Relaxed surfaces of KScSeS (R3m)

Miller indices refer to the conventional cell with roughly a = 3.9 Å, c = 22.2 Å. A slab's termination, or an adsorbate's site, needn't be the most stable one. Unless it was free, the lattice is the bulk crystal's, which may come from another functional.

A (10-14) slab (5 K, 5 S, 5 Sc and 5 Se atoms), relaxed in r2SCAN+rVV10 with the first 4 atoms held:
20
Lattice="3.8896 0 0 0 8.6295 0 0 0 27.4805" pbc="T T F"
Se 0 0.811 13.533
Sc 1.945 2.698 13.698
K 1.945 6.898 13.768
S 0 4.445 13.948
Se 0 5.975 7.645
K 1.945 3.319 7.711
S 0 0.856 8.214
Sc 1.945 7.704 8.202
Sc 0 0.979 10.815
K 0 5.102 10.809
Se 1.945 7.671 10.771
S 1.945 2.688 11.042
Se 1.945 2.566 16.445
K 0 0.062 16.642
Sc 0 4.417 16.588
S 1.945 6.199 16.715
Sc 1.945 6.33 19.194
Se 0 4.416 19.336
S 0 7.92 19.64
K 1.945 1.831 19.771

A (11-20) slab (7 K, 7 S, 7 Sc and 7 Se atoms), relaxed in r2SCAN+rVV10:
28
Lattice="6.737 0 0 2.2457 7.3686 0 0 0 27.2289" pbc="T T F"
K 6.674 0.028 7.376
Se 2.44 2.501 7.551
S 6.541 5.135 7.781
Sc 4.52 3.834 8.212
K 3.322 0.08 9.576
Sc 7.867 3.844 9.556
Se 5.708 2.199 9.761
S 3.323 5.271 9.793
Se 2.257 2.327 11.636
Sc 4.505 3.83 11.74
S 6.732 5.17 11.651
K 8.98 7.365 11.711
K 3.367 0.017 13.614
Se 5.623 2.29 13.614
Sc 7.858 3.827 13.614
S 3.383 5.185 13.614
Sc 4.505 3.83 15.489
K 8.98 7.365 15.518
Se 2.257 2.327 15.593
S 6.732 5.17 15.578
S 3.323 5.271 17.436
Se 5.708 2.199 17.468
K 3.322 0.08 17.653
Sc 7.867 3.844 17.673
Sc 4.52 3.834 19.017
S 6.541 5.135 19.448
Se 2.44 2.501 19.678
K 6.674 0.028 19.853

A (10-17) slab (14 K, 14 S, 14 Sc and 14 Se atoms), relaxed in r2SCAN+rVV10 with the first 26 atoms held:
56
Lattice="7.7793 0 0 -1.9448 10.7737 0 0 0 31.687" pbc="T T F"
K 0 4.932 12.388
K 3.89 4.932 12.388
S 1.945 2.616 13.216
S 5.834 2.616 13.216
Sc 0 0.866 13.441
Sc 3.89 0.866 13.441
Se 0 9.778 13.786
Se 3.89 9.778 13.786
K 1.945 7.389 14.692
K 5.834 7.389 14.692
S 0 5.074 15.52
S 3.89 5.074 15.52
Sc 1.945 3.323 15.745
Sc 5.834 3.323 15.745
Se 0 1.461 16.09
Se 3.89 1.461 16.09
K 0 9.847 16.995
K 3.89 9.847 16.995
S 1.945 7.531 17.824
S 5.834 7.531 17.824
Sc 0 5.781 18.049
Sc 3.89 5.781 18.049
Se 1.945 3.919 18.394
Se 5.834 3.919 18.394
K 0 1.531 19.299
K 3.89 1.531 19.299
K 5.835 10.392 7.697
S -0.003 8.359 8.68
S 3.892 8.363 8.681
Se 0.005 4.839 9.05
Se 3.884 4.863 9.051
Sc 1.944 6.693 9.117
Sc 5.836 6.671 9.154
K 1.984 2.479 10.011
K 5.795 2.48 10.008
S 0 0.178 10.846
S 3.889 0.169 10.911
Sc 0.016 9.229 11.117
Sc 3.874 9.23 11.117
Se 1.944 7.348 11.603
Se 5.835 7.357 11.624
S -0.001 9.936 20.018
S 3.891 9.949 20.022
Sc 1.959 8.187 20.386
Sc 5.82 8.187 20.385
Se 3.89 6.366 20.731
Se 0 6.351 20.774
K 1.982 3.97 21.673
K 5.797 3.969 21.672
S 0.003 1.645 22.401
S 3.887 1.624 22.395
Sc -0.002 10.728 22.366
Sc 3.892 10.745 22.375
Se 1.974 8.966 23.009
Se 5.806 8.968 23.011
K 0 6.88 23.998

A (10-11) slab (10 K, 10 S, 10 Sc and 10 Se atoms), relaxed in r2SCAN+rVV10 with the first 18 atoms held:
40
Lattice="7.7032 0 0 1.964 7.5272 0 0 0 32.2104" pbc="T T F"
Sc 4.986 0.709 12.755
Sc 5.968 4.473 12.755
S 6.943 2.208 13.66
S 7.925 5.972 13.66
K 1.988 3.501 14.44
K 2.97 7.265 14.44
Se 3.855 1.004 15.205
Se 4.837 4.768 15.205
Sc 5.968 2.463 16.085
Sc 6.95 6.226 16.085
S 6.943 0.198 16.99
S 7.925 3.962 16.99
K 1.988 1.491 17.77
K 2.97 5.255 17.77
Se 4.837 2.758 18.535
Se 5.819 6.521 18.535
Sc 5.968 0.453 19.415
Sc 6.95 4.216 19.415
K 2.278 7.461 7.482
Se 3.085 1.199 8.354
Se 4.013 4.985 8.394
Sc 4.791 2.782 9.595
Sc 5.78 6.518 9.604
S 5.933 0.467 10.276
S 6.852 4.236 10.336
K 0.985 1.804 10.88
K 1.932 5.478 10.909
Se 3.78 3.023 11.955
Se 4.757 6.809 11.952
S 7.989 1.945 20.228
S 8.97 5.689 20.218
K 3.05 3.177 21.222
K 4.069 7.025 21.214
Se 4.937 0.735 21.929
Se 5.86 4.489 21.986
Sc 7.194 2.129 22.583
Sc 8.143 5.927 22.551
S 1.131 3.749 23.612
S 2.132 7.458 23.602
K 3.731 5.04 24.612
